Relaxed structures: amorphous Co85P10C5

A learned potential made each cell by melting and quenching, and DFT then relaxed it at 0 K.

A cell of the glass, with its volume free (C5Co84P10), relaxed in r2SCAN:
99
Lattice="10.1808 0 0 0 10.1808 0 0 0 10.1808" pbc="T T T"
Co 2.572 5.08 0.04
Co 5.42 2.555 0.42
Co 4.377 6.893 0.428
P 8.056 7.702 0.402
Co 3.733 9.256 0.53
Co 1.171 3.18 0.55
Co 7.378 3.906 0.642
Co 1.386 9.898 0.573
Co 0.283 5.389 0.745
Co 9.527 1.146 0.869
Co 10.083 7.892 1.164
Co 5.615 0.268 1.314
Co 3.281 1.346 1.354
Co 8.026 9.668 1.459
Co 5.54 5.118 1.785
Co 8.284 5.941 1.799
Co 7.331 1.904 1.912
Co 9.318 3.273 1.919
Co 6.111 7.946 1.979
P 2.224 8.375 1.966
Co 3.431 3.842 2.077
Co 2.399 6.129 2.09
Co 1.092 1.676 2.253
Co 0.338 9.546 2.745
Co 5.217 2.363 2.908
Co 1.123 4.225 2.933
Co 4.184 9.182 2.941
C 9.406 4.834 2.996
Co 0.214 6.505 3.003
Co 7.269 4.012 3.1
Co 6.71 0.021 3.293
Co 9.004 1.041 3.321
Co 4.339 6.826 3.356
Co 8.399 8.198 3.359
P 3.094 1.619 3.582
C 2.981 5.184 3.629
Co 6.674 6.286 3.647
Co 4.922 4.575 4.08
Co 2.135 7.68 4.056
Co 6.038 8.444 4.428
Co 0.988 1.674 4.481
Co 7.021 2.036 4.497
Co 9.217 3.337 4.459
Co 4.669 0.486 4.649
Co 2.695 3.564 4.608
Co 8.727 5.696 4.582
Co 2.286 9.917 4.725
P 10.048 7.462 4.989
Co 9.962 9.609 5.012
Co 1.047 5.403 5.192
Co 6.866 4.181 5.477
Co 3.342 5.953 5.479
P 9.229 1.475 5.648
Co 4.87 2.748 5.603
Co 4 8.321 5.638
Co 5.624 6.422 5.66
C 5.953 1.108 5.821
C 9.616 4.572 5.849
Co 7.912 7.737 5.796
Co 7.561 10.176 5.768
Co 2.888 1.773 6.324
Co 0.684 3.121 6.304
Co 1.536 7.659 6.439
Co 0.9 0.659 6.841
P 6.02 8.4 6.842
Co 2.737 4.155 6.931
Co 9.68 6.188 6.92
P 2.752 9.655 6.897
C 1.631 5.844 6.999
Co 4.866 0.207 7.121
Co 5.023 4.629 7.062
Co 7.334 5.694 7.146
Co 6.751 2.073 7.192
Co 8.705 3.718 7.237
Co 9.507 8.864 7.212
Co 8.96 1.284 7.811
Co 4.443 2.568 8.139
Co 7.168 9.931 8.101
Co 3.041 6.262 8.21
Co 5.387 6.711 8.185
Co 7.769 7.638 8.342
Co 1.687 2.621 8.392
Co 0.846 4.895 8.545
Co 3.827 8.458 8.514
Co 1.351 9.022 8.509
Co 6.722 3.846 8.636
Co 2.994 0.69 8.953
Co 10.141 7.232 9.031
P 0.53 0.901 9.098
Co 8.693 5.323 9.155
P 5.252 0.48 9.297
Co 9.334 3.078 9.494
Co 9.183 9.465 9.488
Co 4.738 4.696 9.563
Co 7.436 1.477 9.751
Co 6.051 8.57 9.86
P 3.264 2.934 9.988
Co 6.606 6.105 10.06
Co 2.026 7.396 10.137

A cell of the glass, with its volume free (C5Co86P10), relaxed in r2SCAN:
101
Lattice="10.2514 0 0 0 10.2514 0 0 0 10.2514" pbc="T T T"
Co 6.346 6.147 0.115
Co 1.304 6.229 0.228
Co 6.056 0.13 0.605
P 6.057 2.295 0.608
Co 7.587 3.796 0.611
Co 4.767 7.948 0.634
Co 3.319 3.501 0.741
Co 1.265 9.714 0.705
Co 3.482 10.117 0.666
Co 8.718 9.443 0.88
Co 10.161 1.369 0.955
C 9.254 3.089 1.206
Co 0.874 3.701 1.334
Co 8.633 6.836 1.326
Co 2.681 7.697 1.537
Co 4.833 5.126 1.792
Co 7.921 1.589 1.929
Co 4.486 1.548 2.037
Co 0.38 7.98 2.067
Co 2.073 1.558 2.177
Co 2.592 5.378 2.178
P 7.004 5.398 2.186
P 0.344 5.768 2.19
Co 6.549 7.691 2.204
Co 8.912 4.463 2.62
Co 4.892 9.542 2.605
P 7.146 9.851 2.553
Co 6.15 3.288 2.693
Co 10.209 10.214 2.721
Co 2.405 9.491 3.034
Co 10.092 2.354 3.149
Co 3.466 3.323 3.188
Co 4.184 7.088 3.206
Co 8.692 8.469 3.374
Co 1.883 7.048 3.793
Co 6.339 1.118 3.945
P 8.033 2.672 3.899
Co 0.943 4.323 3.989
C 5.886 7.061 3.959
Co 5.364 5.122 4.138
Co 7.61 6.338 4.161
Co 9.876 6.503 4.208
Co 3.748 1.009 4.272
Co 1.321 0.98 4.388
Co 6.552 8.77 4.504
P 4.125 8.95 4.528
Co 8.922 0.581 4.606
Co 3.012 5.183 4.616
Co 0.533 8.878 4.565
Co 4.976 3.002 5.031
Co 8.973 4.406 5.17
Co 2.589 2.917 5.526
Co 10.236 2.529 5.621
Co 3.466 7.204 5.728
Co 7.432 2.44 5.946
P 6.685 4.576 5.913
Co 5.836 6.776 5.864
Co 8.978 8.348 5.863
Co 2.477 9.599 5.857
P 5.62 1.075 6.016
Co 1.041 6.875 6.009
C 1.915 1.148 6.208
Co 7.466 10.115 6.315
Co 0.186 0.105 6.502
Co 1.383 4.597 6.516
Co 4.266 4.908 6.55
Co 4.995 9.234 6.525
Co 8.527 6.205 6.618
Co 3.691 1.314 7.064
Co 6.961 8.043 7.388
Co 8.913 1.494 7.523
Co 5.505 2.914 7.472
P 9.722 3.791 7.468
P 3.13 8.426 7.528
Co 1.289 2.186 7.688
Co 0.788 8.434 7.707
Co 6.382 5.418 7.906
Co 2.514 6.179 7.996
Co 0.093 6.088 8.138
Co 6.415 0.76 8.222
Co 3.322 3.554 8.275
Co 4.813 7.211 8.297
Co 8.693 9.313 8.302
Co 7.617 3.287 8.409
C 4.47 5.279 8.429
Co 2.376 0.053 8.581
Co 8.223 6.8 8.962
Co 4.732 9.531 8.991
Co 0.13 0.352 9.094
Co 1.341 4.291 9.159
C 7.548 4.973 9.342
Co 4.337 1.684 9.501
Co 9.758 2.841 9.499
Co 5.352 4.005 9.612
Co 2.577 8.101 9.575
Co 8.1 1.093 9.74
Co 10.12 7.969 9.83
Co 6.891 8.478 9.762
Co 1.944 1.912 9.992
Co 9.449 5.108 10.108
Co 3.666 5.82 10.103

A cell of the glass, with its volume free (C5Co84P10), relaxed in r2SCAN:
99
Lattice="10.1932 0 0 0 10.1932 0 0 0 10.1932" pbc="T T T"
Co 4.928 0.909 0.065
Co 7.415 7.239 0.072
Co 1.395 4.002 0.269
Co 9.735 6.062 0.335
Co 7.253 9.758 0.361
Co 5.386 6.01 0.541
C 0.563 9.131 0.531
C 7.398 3.461 0.824
Co 0.45 1.894 0.879
P 1.689 6.084 0.957
Co 5.549 3.354 1.056
Co 3.451 7.587 1.29
Co 8.018 1.646 1.367
Co 1.783 0.015 1.583
Co 3.05 2.571 1.609
Co 3.543 4.95 1.568
Co 7.81 5.193 1.628
Co 9.465 10.009 1.589
Co 5.894 8.468 1.776
C 6.64 6.708 1.858
P 4.052 9.688 1.867
Co 8.546 7.748 2.034
Co 0.685 7.907 2.02
Co 5.907 0.923 2.194
Co 9.499 3.538 2.189
Co 1.541 3.989 2.751
Co 5.715 5.221 2.898
Co 7.232 3.15 3.015
P 4.91 2.774 3.08
Co 2.127 6.317 3.075
Co 7.629 9.689 3.101
Co 1.011 1.589 3.187
Co 3.514 1.074 3.302
Co 9.978 5.751 3.294
Co 2.531 8.849 3.426
Co 4.458 7.339 3.485
Co 8.889 1.418 3.631
Co 6.859 7.221 3.7
Co 3.682 4.451 3.935
Co 0.103 9.505 3.908
Co 5.179 9.702 3.995
Co 10.029 3.499 4.382
Co 7.811 5.14 4.387
Co 9.023 7.551 4.421
Co 6.699 1.282 4.753
Co 2.166 2.754 4.832
Co 5.848 3.608 4.915
P 3.204 6.419 4.92
Co 2.188 0.504 5.104
C 1.603 9.017 5.144
Co 1.543 5.001 5.16
Co 1.003 7.313 5.273
P 5.661 8.055 5.328
Co 8.132 9.609 5.436
Co 5.26 5.796 5.47
Co 8.182 2.967 5.561
Co 10.089 1.18 5.745
Co 4.324 1.479 5.666
Co 3.455 8.561 5.676
Co 9.481 5.488 6.095
Co 3.836 3.722 6.223
Co 7.383 7.055 6.202
Co 5.812 9.947 6.368
Co 0.527 3.337 6.61
Co 7.117 4.807 6.807
Co 9.43 8.032 6.797
Co 6.175 2.676 6.998
Co 2.982 6.044 6.982
Co 1.441 9.254 7.015
Co 2.283 1.67 7.14
C 1.285 5.145 7.072
Co 7.864 1.07 7.159
Co 4.968 7.567 7.356
P 9.653 10.048 7.634
Co 3.85 10.125 7.778
Co 8.562 3.27 7.867
Co 0.855 6.866 7.884
Co 4.898 4.947 8.012
P 2.97 8.069 8.143
Co 7.41 8.788 8.079
Co 2.451 3.915 8.161
Co 4.368 2.304 8.284
Co 8.68 6.384 8.332
P 6.477 6.531 8.396
P 6.052 0.327 8.473
Co 0.137 4.73 8.557
Co 0.515 2.33 8.691
Co 1.021 0.017 9.265
Co 6.886 2.175 9.394
Co 6.989 4.609 9.415
Co 8.941 0.951 9.481
Co 3.269 6.083 9.459
Co 9.351 8.493 9.54
Co 5.271 8.494 9.578
Co 2.597 1.712 9.714
P 3.952 3.876 9.847
Co 1.527 7.816 9.84
Co 3.218 9.514 10
Co 9.075 3.5 10.138

A cell of the glass, with its volume free (C5Co86P10), relaxed in r2SCAN:
101
Lattice="10.261 0 0 0 10.261 0 0 0 10.261" pbc="T T T"
Co 7.988 2.801 0.047
C 0.318 5.267 0.032
Co 8.296 0.379 0.068
Co 5.652 3.031 0.058
Co 4.643 7.262 0.1
Co 0.077 1.767 0.22
Co 7.34 5.093 0.188
Co 2.982 5.513 0.21
Co 0.314 9.349 0.165
Co 2.382 1.431 0.397
Co 1.398 3.759 0.393
P 8.655 8.468 0.927
Co 4.748 0.81 0.996
Co 4.987 4.975 1.012
C 1.401 8.024 1.152
Co 6.463 9.218 1.192
Co 2.532 9.484 1.284
Co 0.906 6.264 1.383
Co 3.571 3.14 1.474
Co 9.536 4.333 1.552
Co 6.878 1.454 1.693
Co 8.513 6.406 1.972
Co 6.114 6.71 1.959
Co 3.066 7.13 1.974
Co 9.072 2.145 2.134
Co 7.021 3.961 2.281
Co 0.643 0.426 2.365
Co 1.325 2.609 2.437
Co 4.507 8.886 2.384
Co 0.135 8.339 2.513
Co 8.478 10.051 2.61
Co 3.232 0.917 2.761
Co 2.407 4.88 2.755
Co 5.188 2.416 3.023
Co 4.801 4.748 3.268
Co 5.83 0.244 3.403
Co 0.208 6.003 3.61
P 6.461 8.264 3.574
Co 2.472 9.013 3.842
Co 8.611 7.795 3.902
Co 7.506 1.812 3.96
Co 8.693 4.162 3.991
Co 6.93 5.788 4.014
Co 4.634 6.976 3.978
P 0.703 3.963 4.088
Co 3.131 3.009 4.172
P 2.353 6.638 4.16
Co 9.894 1.993 4.309
Co 10.068 9.802 4.493
Co 1.733 1.032 4.599
Co 6 3.519 4.946
Co 7.6 9.758 4.925
Co 4.033 0.911 5.018
Co 5.037 9.04 5.185
Co 0.774 7.824 5.306
C 8.847 0.855 5.443
Co 3.692 5.027 5.359
Co 9.086 6.209 5.52
Co 6.894 7.423 5.786
Co 6.175 1.192 5.903
Co 1.051 2.967 5.978
P 7.554 4.771 6.007
Co 1.326 5.497 5.966
Co 3.389 7.423 5.968
Co 8.191 2.595 6.118
Co 2.261 9.629 6.168
Co 9.033 8.46 6.425
Co 0.321 0.776 6.614
Co 5.581 5.667 6.555
P 6.55 9.255 6.942
Co 2.867 1.76 6.962
Co 9.605 4.367 7.041
C 4.798 1.63 7.108
P 2.583 4.068 7.125
Co 8.182 0.356 7.174
Co 4.769 3.507 7.226
Co 4.442 10.042 7.336
P 10.233 6.647 7.35
Co 7.862 6.394 7.91
Co 5.393 7.666 7.94
P 3.089 8.336 7.944
Co 0.672 8.656 7.928
Co 3.448 6.045 7.999
Co 7.218 4.047 8.124
Co 6.547 1.887 8.221
Co 9.079 2.281 8.307
Co 1.141 2.696 8.443
Co 2.097 0.231 8.642
Co 1.254 5.248 8.588
P 9.96 0.302 8.676
Co 8.531 8.734 8.794
Co 4.289 1.472 9.034
Co 5.472 5.395 8.99
Co 6.322 9.831 9.1
Co 3.348 3.595 9.256
Co 9.304 4.401 9.316
Co 9.844 6.903 9.56
Co 2.082 7.599 9.726
Co 4.053 9.386 9.754
C 6.543 1.247 10.049
Co 7.024 7.353 10.014
